Relaxed structures from a DFT study of these cases:
- an O vacancy with added 2 F near the interface of amorphous Al2O3 on amorphous InGaZnO4
- an O vacancy near the interface of amorphous Al2O3 on amorphous InGaZnO4

They can include metastable forms and reference structures, such as a clean host or a free molecule. Learned potentials proposed many of the starting structures, and made any amorphous part.

A periodic cell (Al52F2Ga20In20O157Zn20), relaxed in r2SCAN:
271
Lattice="11 0 0 0 11 0 0 0 25.6374" pbc="T T T"
O 7.549 9.537 0.157
Ga 8.3 3.778 0.272
O 0.232 9.904 0.293
In 2.591 3.905 0.486
O 5.61 7.13 0.548
Zn 6.83 0.263 0.552
Zn 3.598 0.498 0.685
O 9.052 5.371 1.027
O 5.827 3.207 1.147
Ga 5.634 5.266 1.072
In 0.036 6.077 1.071
In 3.555 7.509 1.111
O 1.376 7.695 1.134
In 9.263 9.023 1.171
O 3.786 5.374 1.347
O 3.081 2.182 1.611
O 9.046 2.712 1.59
O 3.344 9.745 1.571
Zn 10.965 2.876 1.667
O 0.409 0.965 1.763
Zn 1.474 9.652 1.829
O 5.628 0.311 2.11
O 0.918 4.467 2.204
F 7.754 7.734 2.333
Ga 5.834 2.07 2.544
F 10.111 7.555 2.709
O 8.927 10.438 2.69
O 6.371 5.47 2.836
Zn 8.363 5.683 2.813
O 4.473 7.738 3.077
Ga 10.478 0.279 3.174
Ga 2.938 2.026 3.414
In 4.448 9.9 3.395
Zn 8.842 2.825 3.52
O 0.592 9.754 3.592
O 7.175 1.92 3.806
O 1.382 6.718 3.777
O 4.678 2.662 3.889
Zn 5.087 4.683 4.049
Ga 1.431 4.843 3.975
O 3.088 0.354 4.095
In 6.325 7.455 4.103
O 9.243 4.57 4.177
Ga 0.215 8.014 4.185
O 1.69 2.942 4.347
Zn 3.24 7.04 4.43
O 10.073 1.498 4.462
O 6.19 9.518 4.466
In 7.693 10.934 4.459
O 3.283 5.08 4.606
Zn 1.865 10.268 5.063
O 8.029 6.973 5.16
O 3.114 8.82 5.19
Ga 5.776 2.351 5.514
Zn 0.128 2.754 5.634
O 6.251 4.154 5.557
O 0.814 4.783 5.839
O 10.883 8.09 5.94
O 9.011 10.122 5.864
In 8.314 5.024 5.954
O 5.157 6.789 5.958
O 6.802 0.981 6.146
In 2.792 3.933 6.349
O 4.174 2.24 6.569
In 8.803 8.21 6.749
Zn 0.393 6.367 6.819
O 1.059 10.669 6.777
In 4.144 8.28 6.945
Zn 2.801 0.844 7.144
O 9.772 2.5 7.141
In 10.009 0.375 7.176
O 1.508 2.447 7.174
Zn 5.668 5.355 7.303
O 9.515 6.223 7.427
O 4.299 10.367 7.39
O 1.927 7.46 7.606
Ga 0.944 9.041 7.71
O 7.481 4.438 7.793
O 7.032 8.777 7.828
In 6.431 10.822 7.821
O 4.012 4.466 7.979
In 8.061 2.554 8.526
Ga 4.392 2.684 8.523
O 10.233 8.919 8.468
O 8.402 0.351 8.559
O 6.055 1.889 8.682
In 0.258 3.038 8.78
Zn 8.562 5.521 9.034
O 3.322 1.137 9.117
O 4.284 8.266 9.079
O 5.948 6.057 9.235
O 10.902 0.981 9.313
O 2.001 9.65 9.27
Ga 3.902 10.146 9.277
Zn 2.293 7.537 9.566
O 9.475 3.83 9.652
In 6.361 8.095 9.683
Zn 1.61 0.416 9.973
O 1.671 3.901 9.998
O 5.66 10.411 9.985
Ga 10.029 7.957 10.072
O 8.351 7.091 10.216
Ga 4.705 5.251 10.303
O 4.511 3.384 10.371
O 0.494 6.93 10.391
In 9.338 0.23 10.527
Zn 5.988 1.425 10.599
O 7.918 1.78 10.713
O 3.203 6.347 10.767
Ga 2.845 2.972 11.161
O 9.771 9.362 11.297
O 2.068 1.366 11.564
In 1.216 5.331 11.608
In 9.16 3.09 11.701
O 3.42 9.32 11.773
O 5.428 5.883 11.994
Zn 7.503 6.375 11.979
Ga 4.237 7.468 11.959
O 5.938 8.412 11.982
Zn 5.089 10.302 12.23
O 5.142 1.227 12.288
O 10.989 3.656 12.291
O 10.072 1.011 12.485
O 8.116 4.668 12.472
O 2.808 4.158 12.551
Ga 0.884 1.238 12.937
Ga 9.818 8.919 13.101
O 8.315 7.773 13.252
Ga 2.313 9.112 13.269
Zn 4.344 4.848 13.405
O 0.56 8.276 13.407
O 3.257 7.348 13.485
O 0.569 5.616 13.636
Ga 5.936 2.013 13.7
O 7.8 2.196 13.767
Ga 6.696 8.454 13.803
O 1.52 10.747 13.828
O 5.871 3.822 14.017
O 6.277 10.212 14.048
Al 0.059 3.995 14.094
Al 7.726 4.085 14.087
O 0.801 2.376 14.339
Al 0.642 6.991 14.642
O 9.519 9.986 14.566
In 9.307 1.099 14.778
O 9.412 3.816 14.854
O 7.442 5.599 15.057
O 3.097 9.241 15.071
O 5.716 7.617 15.225
O 4.114 5.693 15.318
Al 3.634 7.515 15.305
O 5.328 1.454 15.392
O 10.199 7.267 15.604
Al 1.92 10.45 15.578
O 1.97 6.777 15.731
Al 6.187 10.929 15.665
O 3.05 3.383 15.779
Al 5.803 5.713 15.835
O 0.67 4.252 15.997
Al 8.637 6.512 16.043
Al 1.378 2.501 16.063
Al 2.449 5.043 16.053
Al 9.818 9.011 16.057
O 7.832 0.314 16.218
O 2.225 0.987 16.286
O 8.167 8.273 16.328
O 0.466 9.687 16.345
Al 4.581 2.768 16.399
O 10.494 1.877 16.502
Al 9.772 3.575 16.675
O 5.716 4.12 16.779
O 5.517 9.755 16.783
Al 6.502 8.231 16.935
O 8.043 2.825 17.238
O 8.916 5.162 17.19
O 3.946 7.668 17.276
O 6.635 6.406 17.372
Al 7.255 4.348 17.625
O 2.727 10.176 17.709
Al 7.877 1.162 17.772
O 2.499 5.206 17.828
Al 4.179 9.313 17.844
O 4.268 1.95 17.916
O 1.518 2.59 18.031
Al 2.616 1.055 18.131
Al 0.985 9.6 18.059
Al 2.714 6.876 18.314
O 10.304 3.531 18.491
O 1.358 7.957 18.531
O 10.172 9.114 18.526
O 6.459 0.54 18.628
Al 10.861 1.796 18.626
Al 1.144 4.308 18.645
O 6.734 8.518 18.708
O 0.848 0.218 18.814
O 9.295 0.829 18.763
O 0.112 5.76 18.882
Al 9.445 5.071 19.209
Al 7.192 6.806 19.153
O 7.462 4.765 19.331
O 8.934 6.859 19.314
Al 10.69 7.457 19.259
Al 5.098 1.53 19.457
O 4.533 9.348 19.63
Al 9.459 10.307 19.645
Al 6.358 9.98 19.791
O 3.311 0.907 19.877
O 3.436 6.745 19.93
O 1.868 4.237 20.334
O 5.934 6.404 20.346
O 0.429 1.926 20.431
O 5.991 2.815 20.422
O 7.974 10.173 20.501
Al 0.95 0.208 20.71
Al 6.141 4.637 20.785
Al 4.819 7.767 20.756
O 2.037 9.762 20.835
O 5.547 0.37 20.863
O 9.75 4.748 20.943
Al 3.722 10.484 20.922
Al 2.929 5.481 21.045
O 0.096 7.499 20.99
O 10.421 10.379 21.078
Al 1.286 2.996 21.471
O 6.174 8.795 21.459
O 4.358 4.567 21.592
Al 6.589 1.673 21.796
Al 0.03 5.812 21.819
Al 1.645 8.183 21.78
O 3.578 8.241 22.014
O 1.801 6.277 22.147
Al 7.579 9.614 22.131
O 8.265 2.341 22.231
O 7.187 4.866 22.295
Al 8.864 4.188 22.382
O 0.986 0.478 22.525
O 2.672 2.467 22.516
O 0.394 3.959 22.617
O 3.83 10.93 22.721
Al 4.131 3.39 22.895
Al 10.584 10.25 22.871
O 6.966 0.107 22.981
O 9.043 9.081 22.99
O 5.615 2.45 23.084
O 9.792 5.976 23.116
Al 2.451 0.853 23.319
O 0.728 8.859 23.294
O 5.005 6.417 23.512
Al 4.113 7.878 23.644
Al 6.566 5.772 23.704
Al 5.317 10.799 23.678
Al 9.257 7.484 23.803
Al 8.693 1.712 23.855
O 9.988 0.527 24.18
O 9.307 3.54 24.192
O 7.553 7.181 24.202
O 5.328 9.111 24.238
Al 0.104 3.884 24.315
O 4.071 3.517 24.661
O 2.792 8.03 24.767
O 2.135 0.506 24.98
Al 5.705 2.654 24.98
Al 1.018 8.429 25.041
O 5.142 0.836 25.109
O 7.482 1.953 25.144
O 6.706 4.617 25.093
O 1.049 5.092 25.158
Al 6.529 8.232 25.218
O 10.203 7.685 25.312
O 0.556 2.549 25.361
Al 0.429 0.718 25.531

A periodic cell (Al52F2Ga20In20O157Zn20), relaxed in r2SCAN:
271
Lattice="11 0 0 0 11 0 0 0 25.6374" pbc="T T T"
O 0.262 9.927 0.224
Ga 8.289 3.78 0.292
O 5.464 7.092 0.44
In 2.555 3.903 0.491
Zn 6.884 0.353 0.628
Zn 3.545 0.519 0.663
In 9.294 9.194 0.897
Ga 5.601 5.287 1.048
In 10.978 6.11 1.102
In 3.489 7.47 1.092
O 1.33 7.724 1.148
O 5.797 3.223 1.158
O 9.033 5.326 1.155
O 3.755 5.329 1.418
F 7.671 7.819 1.351
O 3.062 2.171 1.64
O 9.039 2.67 1.6
O 3.312 9.796 1.582
O 0.372 0.957 1.742
Zn 10.947 2.885 1.654
Zn 1.435 9.672 1.822
O 0.895 4.467 2.196
O 5.805 0.276 2.316
O 8.82 10.514 2.498
Ga 5.781 2.108 2.558
F 9.806 7.641 2.679
O 6.342 5.542 2.83
Zn 8.343 5.65 2.946
Ga 10.371 0.264 3.107
O 4.321 7.694 3.067
Ga 2.843 2.027 3.437
In 4.285 9.866 3.448
Zn 8.854 2.817 3.518
O 0.469 9.748 3.549
O 1.117 6.72 3.722
O 7.149 2.05 3.802
O 4.593 2.674 3.889
Zn 4.975 4.678 3.966
Ga 1.339 4.86 3.978
O 2.96 0.362 4.144
Ga 10.946 8.038 4.121
In 7.385 10.899 4.134
In 6.072 7.328 4.247
O 9.325 4.505 4.262
Zn 2.964 7.082 4.317
O 1.615 2.986 4.364
O 10.091 1.437 4.495
O 6.022 9.387 4.461
O 3.199 5.154 4.586
O 7.962 6.872 4.955
O 2.962 8.82 5.133
Zn 1.693 10.264 5.085
Ga 5.707 2.405 5.506
O 6.176 4.213 5.513
O 8.776 10.035 5.49
Zn 0.111 2.938 5.674
O 6.604 0.888 5.949
O 0.829 4.896 5.896
O 10.686 8.127 5.885
In 8.266 4.967 5.971
O 5.065 6.819 6.082
In 2.779 4.031 6.399
In 9.761 0.524 6.515
O 4.137 2.318 6.595
In 8.651 8.216 6.604
O 0.827 10.742 6.744
Zn 0.282 6.486 6.819
In 3.904 8.288 6.939
O 9.706 2.614 7.031
Zn 2.73 0.932 7.148
O 1.48 2.519 7.19
O 4.136 10.393 7.317
Zn 5.636 5.392 7.361
O 9.377 6.278 7.393
O 1.755 7.645 7.624
In 6.344 10.815 7.677
O 7.405 4.415 7.797
O 7.008 8.789 7.783
Ga 0.798 9.254 7.878
O 3.993 4.508 8.027
O 8.424 0.394 8.167
In 8.075 2.543 8.525
Ga 4.409 2.714 8.566
O 10.106 9.025 8.623
O 6.066 1.869 8.654
In 0.233 3.039 8.822
Zn 8.493 5.506 9.045
O 4.197 8.312 9.047
O 3.323 1.162 9.131
Ga 3.865 10.203 9.231
O 5.927 6.104 9.257
O 1.943 9.746 9.333
O 10.943 1.095 9.524
Zn 2.25 7.589 9.586
O 9.423 3.806 9.65
In 6.305 8.141 9.668
O 5.694 10.379 9.806
O 1.688 3.897 10.009
In 9.35 10.93 10.028
Zn 1.636 0.491 10.123
Ga 9.982 7.895 10.145
O 8.307 7.068 10.232
Ga 4.696 5.285 10.341
O 4.532 3.42 10.382
O 0.478 6.905 10.372
Zn 6.101 1.251 10.563
O 8.052 1.512 10.592
O 3.204 6.405 10.765
Ga 2.875 3.003 11.194
O 9.758 9.36 11.312
In 1.196 5.318 11.608
O 2.167 1.396 11.693
In 9.18 2.846 11.745
O 3.388 9.364 11.808
O 5.441 5.926 12.013
Zn 7.531 6.288 11.989
Ga 4.23 7.508 11.971
O 5.901 8.485 11.961
O 5.208 1.218 12.238
O 10.956 3.666 12.267
O 8.12 4.542 12.397
Zn 4.998 10.323 12.404
O 2.838 4.234 12.535
O 10.111 1.048 12.746
Ga 0.931 1.265 13.038
Ga 9.803 8.949 13.121
O 8.308 7.759 13.221
Ga 2.295 9.12 13.313
Zn 4.351 4.898 13.437
O 0.552 8.281 13.412
O 3.267 7.361 13.502
O 0.578 5.618 13.641
Ga 5.928 2.035 13.684
O 7.785 2.183 13.746
Ga 6.697 8.444 13.777
O 1.542 10.755 13.9
O 5.873 3.84 14.011
Al 0.064 3.996 14.064
Al 7.748 4.066 14.056
O 6.251 10.199 14.064
O 0.989 2.509 14.341
Al 0.651 6.991 14.649
O 9.499 9.94 14.617
In 9.31 1.072 14.785
O 9.435 3.799 14.84
O 7.47 5.592 15.03
O 3.137 9.248 15.091
O 5.741 7.619 15.222
O 4.136 5.708 15.342
Al 3.658 7.522 15.325
O 5.317 1.458 15.374
O 10.216 7.247 15.621
Al 1.969 10.45 15.641
O 1.986 6.79 15.736
Al 6.183 10.937 15.673
O 3.079 3.417 15.835
Al 5.835 5.705 15.831
Al 8.648 6.501 16.048
Al 1.416 2.53 16.086
O 0.671 4.277 16.08
Al 2.46 5.066 16.09
Al 9.846 8.986 16.097
O 7.825 0.321 16.218
O 2.26 1.008 16.311
Al 4.601 2.77 16.416
O 8.191 8.255 16.356
O 0.496 9.673 16.365
O 10.537 1.879 16.475
Al 9.819 3.58 16.667
O 5.752 4.112 16.774
O 5.534 9.758 16.798
Al 6.523 8.233 16.94
O 8.075 2.811 17.241
O 8.925 5.15 17.189
O 3.968 7.673 17.301
O 6.652 6.406 17.367
Al 7.283 4.325 17.63
O 2.751 10.173 17.705
Al 7.896 1.155 17.777
O 4.301 1.946 17.934
O 2.528 5.229 17.864
Al 4.207 9.315 17.872
O 1.543 2.595 18.06
Al 1.006 9.596 18.077
Al 2.641 1.063 18.151
Al 2.746 6.891 18.353
O 10.317 3.522 18.499
O 10.184 9.107 18.527
O 6.486 0.535 18.649
Al 10.886 1.797 18.636
Al 1.151 4.32 18.636
O 1.379 7.96 18.56
O 6.758 8.52 18.718
O 0.879 0.218 18.82
O 9.323 0.815 18.754
O 0.113 5.763 18.872
Al 9.456 5.063 19.213
Al 7.204 6.802 19.152
O 7.472 4.757 19.334
O 8.944 6.853 19.33
Al 10.701 7.451 19.269
Al 5.124 1.523 19.477
O 4.562 9.345 19.655
Al 9.473 10.302 19.652
Al 6.384 9.975 19.81
O 3.334 0.899 19.899
O 3.448 6.771 19.978
O 1.854 4.262 20.346
O 5.949 6.405 20.349
O 0.446 1.922 20.442
O 6.009 2.81 20.447
O 7.996 10.181 20.53
Al 0.988 0.209 20.707
Al 6.152 4.638 20.795
Al 4.846 7.763 20.812
O 2.074 9.764 20.847
O 5.565 0.365 20.88
O 9.769 4.735 20.945
O 0.124 7.489 20.997
Al 3.766 10.476 20.961
Al 2.94 5.483 21.061
O 10.457 10.376 21.068
Al 1.293 3.005 21.474
O 6.203 8.795 21.493
O 4.363 4.548 21.573
Al 6.586 1.674 21.826
Al 0.054 5.804 21.814
Al 1.687 8.182 21.785
O 3.613 8.28 22.061
O 1.823 6.28 22.172
Al 7.591 9.633 22.168
O 8.265 2.362 22.251
O 7.194 4.884 22.311
Al 8.867 4.21 22.389
O 1.011 0.478 22.527
O 2.688 2.472 22.509
O 0.417 3.969 22.634
O 3.887 10.938 22.775
Al 4.135 3.406 22.902
Al 10.614 10.251 22.854
O 6.975 0.138 23.005
O 9.078 9.087 22.984
O 5.614 2.466 23.116
O 9.789 5.96 23.101
Al 2.484 0.86 23.303
O 0.763 8.872 23.274
O 5 6.396 23.417
Al 6.567 5.81 23.713
Al 4.176 7.882 23.692
Al 9.249 7.474 23.768
Al 5.361 10.766 23.777
Al 8.681 1.724 23.864
O 10.002 0.559 24.18
O 9.312 3.562 24.22
O 7.561 7.202 24.236
Al 0.098 3.928 24.323
O 5.367 9.088 24.344
O 4.051 3.532 24.675
O 2.79 8.001 24.77
O 2.135 0.549 24.964
Al 5.692 2.673 24.99
Al 1.027 8.405 25
O 6.696 4.647 25.114
O 5.157 0.849 25.196
O 7.479 2.012 25.161
O 1.017 5.141 25.187
O 10.24 7.679 25.248
O 0.582 2.592 25.37
Al 6.646 8.24 25.422
Al 0.431 0.758 25.491
O 7.595 9.776 25.523

A periodic cell (Al52F2Ga20In20O157Zn20), relaxed in r2SCAN:
271
Lattice="11 0 0 0 11 0 0 0 25.6374" pbc="T T T"
O 7.493 9.51 0.177
O 0.38 9.933 0.199
Ga 8.301 3.759 0.294
In 2.565 3.906 0.493
Zn 6.859 0.263 0.691
Zn 3.567 0.459 0.707
O 5.698 7.15 0.69
In 9.419 9.399 0.773
Ga 5.677 5.25 1.051
O 8.901 5.38 1.094
In 10.893 6.085 1.072
O 1.308 7.659 1.117
O 5.802 3.172 1.152
In 3.524 7.446 1.156
O 3.835 5.34 1.318
O 9.131 2.761 1.619
O 3.321 9.716 1.589
O 3.124 2.146 1.666
Zn 0.038 2.891 1.733
O 0.386 0.951 1.753
Zn 1.458 9.552 1.872
O 1.034 4.502 2.107
O 5.672 0.199 2.303
F 9.672 8.117 2.425
O 8.775 10.7 2.403
Ga 5.598 2.039 2.53
O 6.408 5.414 2.833
Zn 8.43 5.332 3.031
Ga 10.405 0.197 3.128
O 4.349 7.669 3.113
F 10.275 6.085 3.329
Ga 2.748 2 3.462
Zn 8.766 2.577 3.491
O 0.475 9.683 3.545
In 4.261 9.838 3.495
O 7.016 1.968 3.725
O 1.5 6.894 3.732
O 4.518 2.633 3.923
Ga 1.446 4.998 3.899
Ga 10.942 7.842 3.935
Zn 5.012 4.621 3.991
O 2.865 0.321 4.136
In 6.158 7.269 4.077
In 7.368 10.889 4.158
O 1.518 3.05 4.275
O 10.095 1.368 4.5
O 9.22 4.127 4.482
O 6.036 9.335 4.536
O 3.266 5.102 4.619
Zn 3.189 7.078 4.653
O 7.971 6.787 4.89
Zn 1.683 10.084 5.117
O 3.183 8.894 5.282
Ga 5.654 2.367 5.511
Zn 10.908 3.142 5.521
O 6.153 4.158 5.548
O 8.763 10.078 5.51
O 10.596 8.054 5.685
O 0.815 4.977 5.798
O 5.135 6.758 5.945
O 6.65 0.926 5.965
In 8.178 4.94 6.028
In 2.709 4.025 6.387
In 9.825 0.545 6.526
In 8.61 8.205 6.461
O 4.104 2.324 6.607
Zn 0.19 6.518 6.763
In 4.657 8.564 6.786
O 0.85 10.711 6.763
Zn 2.674 0.959 7.13
O 1.422 2.539 7.134
O 9.714 2.621 7.069
Zn 5.579 5.373 7.345
O 4.283 10.56 7.325
O 9.272 6.327 7.378
O 6.842 8.793 7.625
O 1.524 7.605 7.669
In 6.425 10.945 7.751
O 7.351 4.415 7.861
O 3.947 4.519 8.021
Ga 0.81 9.27 7.966
O 8.47 0.411 8.19
In 8.101 2.571 8.549
Ga 4.387 2.729 8.556
O 6.073 1.919 8.694
O 10.092 9.108 8.694
In 0.229 3.067 8.785
O 4.238 8.342 8.894
O 3.31 1.199 9.117
Zn 8.45 5.549 9.055
O 5.921 6.141 9.229
Ga 3.877 10.214 9.174
O 1.998 9.789 9.342
Zn 2.347 7.455 9.387
O 10.96 1.149 9.575
O 9.43 3.86 9.66
In 6.301 8.171 9.665
O 5.71 10.384 9.834
O 1.667 3.932 9.999
Zn 1.664 0.525 10.127
In 9.392 10.944 10.059
O 8.28 7.13 10.231
Ga 9.993 7.918 10.165
Ga 4.715 5.3 10.326
O 4.525 3.443 10.38
O 0.469 6.917 10.406
Zn 6.106 1.295 10.588
O 8.064 1.526 10.6
O 3.241 6.445 10.719
Ga 2.855 3.047 11.177
O 9.755 9.37 11.355
In 1.165 5.349 11.609
O 2.187 1.432 11.706
In 9.197 2.874 11.721
O 3.403 9.367 11.826
O 5.449 5.936 12.003
Zn 7.531 6.303 11.985
Ga 4.225 7.525 11.962
O 5.908 8.486 11.964
O 5.21 1.231 12.251
O 10.967 3.673 12.275
O 8.129 4.556 12.401
Zn 5.01 10.334 12.387
O 2.823 4.283 12.517
O 10.11 1.067 12.749
Ga 0.933 1.283 13.025
Ga 9.804 8.942 13.146
O 8.311 7.746 13.248
Ga 2.291 9.116 13.303
Zn 4.35 4.915 13.413
O 0.554 8.28 13.442
O 3.266 7.349 13.497
Ga 5.925 2.05 13.693
O 0.574 5.618 13.671
O 7.779 2.192 13.764
Ga 6.695 8.442 13.772
O 1.535 10.758 13.88
O 5.869 3.858 14.015
Al 0.063 3.994 14.063
Al 7.755 4.066 14.055
O 6.259 10.196 14.064
O 0.985 2.509 14.35
O 9.498 9.939 14.639
Al 0.651 6.992 14.674
In 9.309 1.071 14.777
O 9.441 3.798 14.848
O 7.478 5.582 15.043
O 3.124 9.242 15.092
O 5.738 7.609 15.219
O 4.13 5.701 15.339
Al 3.657 7.517 15.314
O 5.318 1.454 15.376
Al 1.951 10.452 15.612
O 10.221 7.25 15.653
Al 6.188 10.934 15.666
O 3.076 3.404 15.833
Al 5.832 5.686 15.815
O 1.99 6.786 15.756
Al 1.415 2.519 16.09
O 0.674 4.266 16.114
Al 2.465 5.055 16.083
Al 8.652 6.499 16.053
Al 9.839 8.988 16.123
O 7.826 0.321 16.22
O 2.259 0.995 16.31
Al 4.6 2.763 16.411
O 8.183 8.247 16.367
O 0.499 9.673 16.365
O 10.537 1.868 16.486
Al 9.825 3.573 16.668
O 5.748 4.101 16.771
O 5.538 9.756 16.794
Al 6.508 8.215 16.929
O 8.076 2.812 17.247
O 8.931 5.147 17.199
O 3.973 7.673 17.293
O 6.645 6.387 17.367
Al 7.28 4.328 17.618
O 2.754 10.177 17.729
Al 7.899 1.154 17.774
O 4.306 1.941 17.931
O 2.535 5.214 17.857
Al 4.207 9.315 17.856
Al 2.648 1.056 18.145
O 1.546 2.574 18.065
Al 1.014 9.593 18.07
Al 2.739 6.883 18.324
O 10.322 3.513 18.502
O 10.176 9.097 18.508
O 6.488 0.532 18.649
Al 10.886 1.785 18.631
Al 1.151 4.309 18.613
O 1.378 7.957 18.564
O 6.735 8.5 18.714
O 0.865 0.199 18.837
O 9.319 0.812 18.76
O 0.118 5.755 18.873
Al 7.2 6.787 19.145
Al 9.457 5.053 19.197
O 7.463 4.748 19.329
O 8.941 6.843 19.324
Al 10.695 7.443 19.256
Al 5.129 1.521 19.471
O 4.556 9.348 19.648
Al 9.484 10.294 19.644
Al 6.385 9.97 19.79
O 3.342 0.907 19.894
O 3.457 6.748 19.942
O 1.867 4.243 20.328
O 0.439 1.905 20.448
O 5.953 6.394 20.36
O 6.003 2.803 20.456
O 7.999 10.16 20.51
Al 0.973 0.195 20.72
Al 6.161 4.625 20.782
Al 4.84 7.764 20.754
O 5.575 0.357 20.88
O 9.762 4.718 20.93
O 2.079 9.762 20.861
Al 3.763 10.491 20.937
Al 2.945 5.47 21.038
O 0.106 7.483 20.989
O 10.45 10.349 21.081
Al 1.293 3 21.456
O 6.195 8.78 21.476
O 4.376 4.573 21.618
Al 6.598 1.657 21.825
Al 0.044 5.787 21.796
Al 1.672 8.161 21.762
O 3.603 8.198 22.031
O 1.811 6.258 22.143
Al 7.59 9.614 22.138
O 8.276 2.32 22.265
O 7.199 4.839 22.299
Al 8.888 4.175 22.382
O 2.688 2.459 22.482
O 0.992 0.464 22.552
O 0.396 3.942 22.618
O 3.868 10.924 22.747
Al 4.139 3.377 22.905
Al 10.623 10.223 22.871
O 6.98 0.091 23.017
O 9.059 9.08 23.001
O 5.614 2.414 23.121
O 9.781 5.937 23.086
Al 2.48 0.86 23.297
O 0.777 8.835 23.27
O 5.019 6.391 23.633
Al 6.582 5.733 23.706
Al 4.121 7.851 23.66
Al 5.34 10.781 23.738
Al 9.256 7.453 23.753
Al 8.7 1.702 23.893
O 9.992 0.499 24.243
O 9.319 3.526 24.219
O 7.562 7.154 24.191
Al 0.109 3.909 24.318
O 5.324 9.082 24.257
O 4.044 3.47 24.671
O 2.819 7.98 24.805
O 2.198 0.577 24.968
Al 5.696 2.626 25.008
Al 1.052 8.354 25.002
O 6.693 4.576 25.092
O 0.985 5.16 25.147
O 5.18 0.792 25.202
O 7.502 1.94 25.2
O 10.222 7.716 25.22
Al 6.521 8.184 25.213
O 0.617 2.592 25.374
Al 0.509 0.773 25.526
